Relaxed structures: amorphous Zn46In26Si15Ga13 oxide

A learned potential made each cell by melting and quenching, and DFT then relaxed it at 0 K.

A cell of the glass, with its volume free (Ga5In11O58Si7Zn20), relaxed in r2SCAN+rVV10:
101
Lattice="10.6978 0 0 0 10.6978 0 0 0 10.6978" pbc="T T T"
Zn 8.56 1.049 0.035
O 4.963 1.292 0.346
O 2.092 1.495 0.39
O 0.064 3.477 0.778
O 7.144 5.201 0.751
O 8.272 7.979 0.776
Zn 3.829 6.528 0.906
In 3.599 2.871 1.011
Ga 8.665 6.177 1.04
O 5.696 9.54 0.957
O 2.741 4.869 1.093
O 2.177 7.599 1.154
Zn 1.133 0.15 1.343
Zn 7.413 3.351 1.327
Si 5.703 0.392 1.472
Ga 9.438 9.221 1.493
O 9.856 0.346 1.617
O 7.219 1.045 1.558
O 10.049 5.441 2.219
Si 10.419 3.831 2.312
O 5.029 6.976 2.349
In 6.707 8.204 2.313
Si 1.482 8.141 2.513
O 10.54 8.115 2.505
O 1.953 9.699 2.735
O 9.077 3.008 2.781
O 6.337 3.55 2.945
Zn 2.294 5.324 2.886
O 5.117 0.448 3.014
O 3.761 2.723 3.061
O 7.791 6.472 3.058
O 8.14 9.469 3.092
In 8.585 0.885 3.259
O 1.013 3.795 3.28
In 5.833 5.497 3.449
O 1.744 7.02 3.673
Ga 5.416 2.152 3.85
In 9.685 6.604 3.96
O 3.683 5.169 4.447
In 3.106 10.301 4.433
Zn 7.858 3.66 4.451
O 4.181 8.593 4.643
O 7.184 1.775 4.684
In 2.54 3.256 4.709
O 9.716 0.152 4.807
O 2.081 1.297 4.976
O 9.364 4.774 5.09
Zn 3.208 7.006 5.073
Zn 8.721 9.222 5.196
O 6.531 4.948 5.368
O 7.231 7.982 5.434
O 4.639 2.674 5.632
O 10.169 7.765 5.599
O 1.513 9.522 5.848
O 4.717 0.138 6.053
In 0.428 0.801 6.09
O 1.067 3.938 6.109
Zn 4.812 4.726 6.212
In 5.554 8.937 6.179
Si 10.14 4.005 6.317
Zn 7.915 1.39 6.525
O 9.586 2.47 6.454
Si 0.785 8.232 6.488
O 1.901 7.025 6.614
Si 4.887 1.551 6.832
In 7.168 6.391 6.843
O 5.025 6.996 6.831
O 8.225 10.205 6.965
O 3.482 4.859 7.532
O 6.292 1.81 7.611
O 9.939 4.921 7.672
Zn 1.419 5.108 7.709
O 1.046 0.468 8.027
O 3.728 1.641 7.975
O 0.161 8.557 8.003
O 8.185 7.752 8.167
O 7.037 4.979 8.319
In 3.536 6.891 8.269
Si 7.77 9.336 8.281
O 6.135 9.398 8.337
Zn 2.835 10.667 8.347
Zn 3.392 3.407 8.771
Zn 9.888 6.975 8.754
O 3.286 8.995 9.058
Ga 10.45 10.297 9.09
O 1.538 3.686 9.207
Zn 8.653 4.313 9.216
O 1.667 6.46 9.258
Zn 6.026 2.323 9.527
O 8.563 10.012 9.532
O 10.046 1.386 9.589
Zn 5.989 5.341 9.896
Zn 5.116 8.878 9.922
O 4.809 6.901 9.983
Ga 0.744 2.342 10.135
O 4.766 3.734 10.099
Zn 1.68 8.248 10.055
O 7.79 2.801 10.182
O 9.753 5.759 10.22
Zn 1.045 5.159 10.617
O 0.36 9.477 10.678

A cell of the glass, with its volume free (Ga6In12O59Si6Zn20), relaxed in r2SCAN+rVV10:
103
Lattice="10.9026 0 0 0 10.9026 0 0 0 10.9026" pbc="T T T"
Zn 5.083 0.689 0.161
O 1.278 7.139 0.244
O 6.987 7.272 0.265
O 8.392 1.588 0.4
O 5.618 2.488 0.376
O 0.122 3.237 0.474
O 2.926 4.53 0.513
Ga 5.414 6.405 0.578
O 8.213 9.536 0.726
Zn 0.756 8.943 0.812
O 2.555 9.581 0.793
O 3.114 1.574 0.903
Zn 9.29 0.183 1.345
In 7.384 3.168 1.41
O 9.249 7.12 1.367
Si 7.915 8.076 1.376
O 5.758 4.818 1.535
In 2.512 6.273 1.68
In 4.031 3.305 1.81
O 4.487 7.276 1.948
Si 10.55 3.102 2.012
O 4.953 10.757 1.996
Ga 3.051 10.885 1.98
O 9.187 4.026 2.151
O 10.566 9.618 2.251
O 10.194 1.575 2.576
Zn 10.355 7.703 2.849
O 7.275 8.151 2.856
O 0.743 3.735 3.04
In 5.306 8.955 3.134
O 3.44 5.048 3.239
O 1.379 7.246 3.242
O 7.119 2.294 3.33
Zn 5.234 5.9 3.317
O 2.109 0.756 3.354
Zn 5.714 0.958 3.425
O 3.26 9.204 3.589
O 4.422 2.466 3.821
Zn 8.778 4.847 3.817
In 0.315 10.881 3.815
O 6.875 5.167 4.155
O 9.498 6.657 4.235
Si 2.206 8.229 4.271
Zn 8.573 1.681 4.45
Zn 5.991 3.489 4.483
O 5.994 10.373 4.56
O 5.473 7.464 4.69
O 9.498 0.055 4.835
Ga 0.287 3.43 4.785
Zn 2.9 1.677 4.894
Zn 2.694 5.209 4.98
In 7.513 7.094 4.99
O 1.066 9.144 5.034
O 9.351 3.425 5.105
O 2.863 7.259 5.449
Zn 10.779 6.525 5.645
O 0.9 4.943 5.711
O 1.235 2.242 5.772
Zn 4.924 10.516 6.055
O 7.59 1.253 6.213
Ga 4.556 7.496 6.319
O 3.134 0.286 6.351
O 3.392 4.072 6.446
O 5.886 3.313 6.512
O 8.09 8.454 6.473
O 8.331 5.764 6.674
In 8.883 10.406 6.692
O 5.258 5.925 6.887
Zn 8.882 3.985 7.011
In 1.826 9.59 6.958
Si 4.793 4.429 7.159
O 10.753 7.53 7.22
Si 6.625 1.975 7.262
O 4.897 8.987 7.287
In 1.376 3.608 7.517
Ga 8.932 7.222 7.589
O 10.884 10.582 7.581
O 5.431 0.983 7.758
Zn 3.412 1.149 8.158
O 10.277 3.49 8.183
O 2.387 8.092 8.282
O 7.521 2.711 8.392
Zn 6.171 9.911 8.512
O 8.026 10.238 8.573
O 1.779 5.318 8.706
O 4.773 4.208 8.789
O 2.526 2.626 8.948
O 2.163 10.655 8.969
In 0.708 7.074 9.106
Si 0.525 10.714 9.135
O 9.287 7.188 9.401
Zn 6.321 3.523 9.746
Ga 3.286 5.055 9.683
In 9.461 2.641 9.876
In 3.418 8.811 9.93
Zn 8.921 9.164 9.85
O 0.009 9.35 9.905
O 0.059 1.079 9.979
O 5.028 10.057 10.003
O 4.19 6.689 10.127
O 8.001 4.253 10.491
Zn 1.688 2.264 10.664
Zn 8.661 5.961 10.777

A cell of the glass, with its volume free (Ga6In10O55Si6Zn19), relaxed in r2SCAN+rVV10:
96
Lattice="10.6054 0 0 0 10.6054 0 0 0 10.6054" pbc="T T T"
O 5.983 1.378 0.141
O 8.83 10.369 0.24
Ga 7.814 1.393 0.308
O 6.967 7.532 0.299
Zn 10.366 3.611 0.564
O 6.882 4.355 0.756
O 3.295 10.572 0.829
O 3.728 3.248 0.9
In 8.386 5.883 0.918
O 9.836 7.609 0.967
Si 1.932 9.738 1.184
O 8.817 2.444 1.487
In 0.995 6.593 1.708
Zn 9.708 9.411 1.795
In 4.837 0.872 1.934
O 10.131 4.939 1.919
O 2.298 8.278 1.858
Zn 6.35 7.865 2.116
O 0.808 10.415 2.182
Si 3.388 3.983 2.341
O 6.535 10.28 2.322
O 2.11 4.945 2.355
In 6.588 4.212 2.824
O 7.473 6.218 2.795
O 4.636 4.841 2.878
Si 9.189 2.351 3.072
O 8.475 8.992 3.333
O 8.752 0.849 3.442
O 5.684 2.277 3.355
O 0.16 2.553 3.433
O 2.988 2.761 3.436
Zn 3.412 8.378 3.493
O 3.527 10.478 3.482
Zn 0.665 4.453 3.625
O 5.277 7.996 3.64
Si 7.568 10.355 3.577
In 1.686 1.014 3.695
O 0.224 6.71 3.696
O 8.349 3.542 3.842
In 8.857 7.105 4.095
Ga 4.434 2.674 4.706
Zn 4.858 10.348 4.93
O 6.862 0.001 5.016
O 2.766 7.474 5.151
Ga 1.053 6.821 5.347
O 0.786 0.327 5.386
Zn 5.787 7.313 5.378
O 1.462 4.974 5.482
O 7.583 6.577 5.582
Zn 8.783 3.875 5.681
O 4.054 1.294 5.821
O 4.593 4.137 5.753
O 9.243 1.929 6.032
Zn 3.396 5.636 5.953
O 10.259 7.708 6.113
O 4.993 8.964 6.251
Zn 7.377 1.409 6.356
Si 10.567 1.152 6.514
O 7.186 3.388 6.729
O 5.059 6.314 6.997
Zn 3.333 8.249 7.039
Zn 2.68 0.984 7.089
O 9.667 4.808 7.119
O 1.051 2.178 7.201
Zn 0.952 4.139 7.229
Ga 5.782 4.554 7.193
In 8.617 6.858 7.343
Zn 0.411 8.963 7.455
O 2.197 9.717 7.605
O 10.11 0.097 7.699
Ga 5.87 9.567 7.745
O 2.424 6.642 7.768
O 6.352 0.702 7.862
O 7.221 8.41 8.193
O 7.163 5.606 8.408
In 8.335 3.887 8.616
O 2.245 4.271 8.742
O 9.74 8.026 8.707
O 5.429 3.522 8.761
O 3.525 1.309 8.919
Ga 5.323 1.72 8.995
O 4.632 8.877 8.982
Si 2.673 5.799 9.146
In 5.747 7.058 9.135
O 8.662 2.034 9.39
Zn 3.088 9.987 9.409
In 10.433 0.679 9.67
Zn 10.542 6.716 9.712
O 4.174 5.855 9.813
Zn 2.551 2.706 9.916
O 9.541 5.019 9.936
Zn 8.273 8.733 9.894
O 1.676 6.358 10.305
O 1.207 9.68 10.312
Zn 5.174 4.293 10.547
O 0.839 2.202 10.566

A cell of the glass, with its volume free (Ga5In11O57Si7Zn19), relaxed in r2SCAN+rVV10:
99
Lattice="10.7075 0 0 0 10.7075 0 0 0 10.7075" pbc="T T T"
Si 3.027 1.613 0.113
O 1.41 1.933 0.144
Zn 5.352 3.774 0.236
In 8.477 9.138 0.209
O 7.054 4.858 0.543
O 6.419 2.054 0.555
O 1.063 7.338 0.579
O 9.734 2.793 1.197
O 4.668 7.283 1.164
In 0.206 0.927 1.611
O 3.576 1.679 1.645
O 1.608 9.986 1.578
O 9.368 5.876 1.687
In 2.969 6.081 1.718
Zn 7.863 3.031 1.789
Zn 10.661 4.447 1.778
O 9.725 9.916 1.763
O 4.492 4.573 1.851
O 7.662 8.39 1.997
O 5.004 9.898 2.017
Zn 5.521 1.101 2.193
Zn 0.625 8.369 2.25
O 1.563 4.799 2.635
Zn 3.141 9.721 2.744
O 7.48 1.173 2.836
Ga 8.554 6.971 2.842
In 5.756 7.972 2.798
O 2.488 7.782 3.014
Zn 8.284 10.156 3.071
Ga 5.256 4.06 3.404
O 0.758 1.64 3.467
Zn 3.039 1.946 3.499
O 7.159 3.891 3.537
O 5.094 2.249 3.795
O 7.026 6.505 3.752
O 10.082 7.666 3.769
O 3.062 0.141 4.352
Zn 1.243 4.377 4.455
O 4.861 8.383 4.613
In 7.112 1.93 4.749
O 7.617 9.287 4.679
Si 0.062 1.612 4.934
O 4.484 4.959 4.92
Zn 2.692 7.674 4.881
O 2.687 3.117 5.009
Ga 7.541 5.132 4.999
O 9.325 0.85 5.063
Si 10.294 6.897 5.221
O 9.328 5.603 5.288
O 1.087 6.232 5.334
O 10.626 3.193 5.354
Ga 6.004 9.567 5.527
Si 2.381 10.68 5.81
Zn 5.223 6.824 5.945
Zn 9.024 9.761 5.913
O 1.042 0.858 5.995
Si 3.718 3.909 5.971
O 6.19 0.599 6.077
O 7.704 3.435 6.084
O 2.002 9.121 6.065
O 10.065 7.999 6.403
O 6.704 5.877 6.481
O 3.446 7.022 6.602
O 4.903 3.161 6.81
O 3.41 0.23 7.082
In 9.541 3.653 7.051
O 2.747 4.437 7.201
Zn 1.852 6.125 7.161
O 5.582 8.757 7.159
In 5.062 1.306 7.729
In 3.491 8.812 7.659
O 8.705 9.674 7.824
In 6.601 4.308 7.852
Ga 10.162 8.264 8.299
O 10.202 2.247 8.398
Zn 6.967 9.091 8.403
O 8.584 4.798 8.453
O 0.831 6.825 8.605
Zn 9.796 0.439 8.657
O 6.846 2.286 8.653
Zn 3.459 4.388 9.004
O 0.286 9.693 9.164
O 5.267 5.064 9.268
O 5.871 0.1 9.374
O 3.269 8.315 9.584
O 9.131 7.586 9.711
O 3.872 2.65 9.844
Si 6.935 1.267 9.918
Zn 10.673 2.986 10.059
Si 1.135 6.222 10.12
O 6.538 8.294 10.123
O 3.264 0.132 10.21
O 8.336 0.47 10.208
O 0.088 4.951 10.333
O 2.581 5.509 10.309
In 8.74 5.623 10.354
Zn 1.762 9.411 10.366
Zn 5.847 6.412 10.571
In 4.732 9.318 10.694

A cell of the glass, with its volume free (Ga6In12O59Si6Zn20), relaxed in r2SCAN+rVV10:
103
Lattice="10.8318 0 0 0 10.8318 0 0 0 10.8318" pbc="T T T"
O 2.663 0.451 0.106
O 0.506 1.682 0.081
O 5.202 3.34 0.145
In 9.315 2.399 0.226
O 0.831 5.446 0.354
Zn 8.079 9.954 0.384
Zn 6.761 4.545 0.524
O 7.944 7.275 0.77
O 8.706 4.319 0.909
In 9.766 6.124 0.934
O 1.504 7.953 0.937
O 4.014 8.915 1.25
O 5.301 0.691 1.297
In 1.208 0.416 1.726
O 10.199 10.3 1.847
Si 2.693 8.324 1.955
Zn 4.767 2.815 2.068
O 8.722 1.89 2.168
O 7.619 9.831 2.338
O 3.477 4.301 2.448
O 6.295 4.315 2.489
In 5.48 9.856 2.577
O 9.647 7.155 2.748
Zn 7.794 7.804 2.706
Zn 8.029 3.539 2.842
Zn 0.012 8.709 2.756
O 1.945 9.518 2.844
Ga 8.876 0.261 2.987
In 4.795 5.778 3.028
O 2.157 1.494 3.098
O 3.069 7.221 3.12
O 5.917 7.7 3.067
O 0.282 3.653 3.841
In 2.319 3.432 3.949
O 4.493 2.187 4.005
O 4.32 9.668 4.342
O 8.693 4.455 4.39
O 6.897 1.221 4.514
O 9.487 0.035 4.681
In 3.084 0.544 4.712
Zn 9.753 7.059 4.728
O 0.336 8.359 4.716
In 2.475 8.388 4.87
Si 10.179 4.154 5.018
Zn 5.614 7.912 4.987
Si 5.639 1.994 5.145
O 5.448 5.879 5.07
O 7.902 7.382 5.245
Zn 7.307 5.372 5.348
O 3.001 4.648 5.54
O 10.737 5.612 5.604
O 2.041 2.076 5.823
Zn 8.158 0.7 5.877
O 6.025 3.402 5.914
Zn 10.7 9.859 5.87
O 1.936 10.115 6.034
O 4.806 1.061 6.289
O 10.036 3.183 6.342
Ga 4.638 4.703 6.38
Zn 1.77 5.69 6.516
O 2.797 7.336 6.595
Zn 0.405 1.66 6.716
O 5.498 8.417 6.825
O 8.296 5.209 7.169
In 7.614 8.201 7.151
Zn 3.228 2.07 7.346
O 7.449 10.225 7.346
O 10.194 0.217 7.394
O 7.873 1.827 7.479
Zn 9.98 6.123 7.465
O 9.754 8.102 7.503
Zn 5.394 10.343 7.497
Ga 8.683 3.453 7.811
O 4.304 3.493 7.941
O 5.048 5.876 7.853
Ga 4.06 7.513 7.95
Zn 2.1 9.932 7.973
Zn 6.019 2.444 8.092
O 0.84 5.636 8.195
Ga 8.639 0.318 8.505
O 1.906 1.076 8.484
Zn 6.83 5.48 8.509
O 3.853 9.283 8.643
O 7.359 7.27 9.011
Si 10.236 8.514 9.039
O 5.283 0.815 9.057
O 9.941 3.084 9.134
O 1.017 8.757 9.053
O 7.194 3.732 9.156
O 3.113 6.531 9.494
In 0.737 4.191 9.608
O 9.25 9.656 9.625
In 4.151 4.695 9.731
O 10.213 7.165 9.948
Si 1.923 1.58 10.041
O 2.47 3.129 9.976
Ga 1.429 7.034 10.132
O 8.014 0.948 10.258
Si 6.744 7.462 10.52
In 4.457 10.216 10.455
Zn 6.176 1.671 10.627
O 5.736 6.173 10.735
O 6.298 9.028 10.658

A cell of the glass, with its volume free (Ga5In11O58Si7Zn20), relaxed in r2SCAN+rVV10:
101
Lattice="10.7593 0 0 0 10.7593 0 0 0 10.7593" pbc="T T T"
Zn 8.122 3.485 0.125
Zn 3.205 6.877 0.114
Zn 4.234 3.56 0.161
Zn 10.298 1.641 0.289
O 1.52 7.632 0.436
O 0.241 3.432 0.573
O 4.734 8.183 0.559
In 6.418 1.554 0.781
O 9.73 9.299 0.751
Zn 6.203 6.603 0.863
O 3.395 5.103 1.018
O 7.423 8.184 1.061
O 2.893 0.114 1.3
Zn 1.702 4.055 1.666
O 5.02 2.665 1.947
Zn 5.879 9.161 1.861
O 7.856 3.012 2.021
Ga 8.841 10.312 2.036
O 7.042 0.044 2.053
O 10.097 0.941 2.17
Zn 1.277 7.747 2.267
O 5.88 5.994 2.624
In 1.371 0.43 2.746
O 1.411 5.761 2.676
O 1.918 2.48 2.751
Zn 3.844 5.603 2.823
In 6.347 3.972 3.173
O 9.918 4.469 3.261
O 1.632 9.235 3.301
In 9.517 2.511 3.549
O 10.198 7.164 3.475
In 3.79 2.274 3.642
Si 0.105 5.661 3.637
O 8.647 9.361 3.567
O 5.393 9.272 3.719
Zn 6.603 0.142 4.06
O 3.601 7.049 4.065
O 4.342 4.229 4.186
Zn 5.899 7.348 4.155
Si 9.069 8.006 4.347
In 3.382 9.2 4.486
O 2.837 0.536 4.573
O 7.836 7.004 4.587
O 8.209 1.187 4.675
O 5.47 1.561 4.683
O 0.3 0.862 4.767
O 7.095 4.094 5.11
O 0.766 5.612 5.159
Ga 2.413 6.535 5.378
Si 1.687 1.146 5.601
Zn 9.49 10.691 5.556
O 2.019 2.724 5.729
O 9.62 3.117 5.727
O 9.724 8.681 5.679
Ga 7.853 2.609 5.928
O 2.145 8.224 5.969
Zn 4.643 4.153 6.093
Zn 7.336 5.848 6.134
O 5.692 7.597 6.121
Zn 5.258 1.03 6.54
In 0.521 3.963 6.476
O 4.264 9.868 6.551
O 3.065 5.388 6.677
O 6.79 10.137 6.807
Si 5.64 9 6.908
O 1.755 0.407 7.051
O 4.423 2.588 7.337
O 5.911 5.038 7.348
O 9.473 0.026 7.539
O 7.097 2.022 7.478
O 8.515 6.631 7.506
In 9.535 8.462 7.717
In 2.454 9.198 7.722
O 0.893 5.609 8.057
Si 2.549 5.649 8.219
Zn 0.251 0.848 8.287
Zn 2.777 2.61 8.302
O 0.736 2.78 8.275
Zn 5.986 3.374 8.408
Zn 5.28 6.535 8.36
O 5.46 8.503 8.465
O 0.595 8.864 8.545
In 7.714 0.348 8.683
O 3.235 7.026 8.777
O 2.959 4.439 9.185
Ga 8.155 5.97 9.169
O 8.242 9.076 9.34
O 8.888 4.297 9.364
O 3.208 10.089 9.539
In 0.192 4.381 9.583
O 6.461 6.071 9.859
O 5.99 0.139 10.02
Ga 4.929 9.425 9.954
O 3.209 1.966 10.132
O 0.954 0.446 10.223
O 6.109 3.255 10.299
O 9.292 6.922 10.324
O 8.48 1.447 10.406
Zn 0.672 9.093 10.421
Si 2.605 0.537 10.546
Si 8.621 8.329 10.748
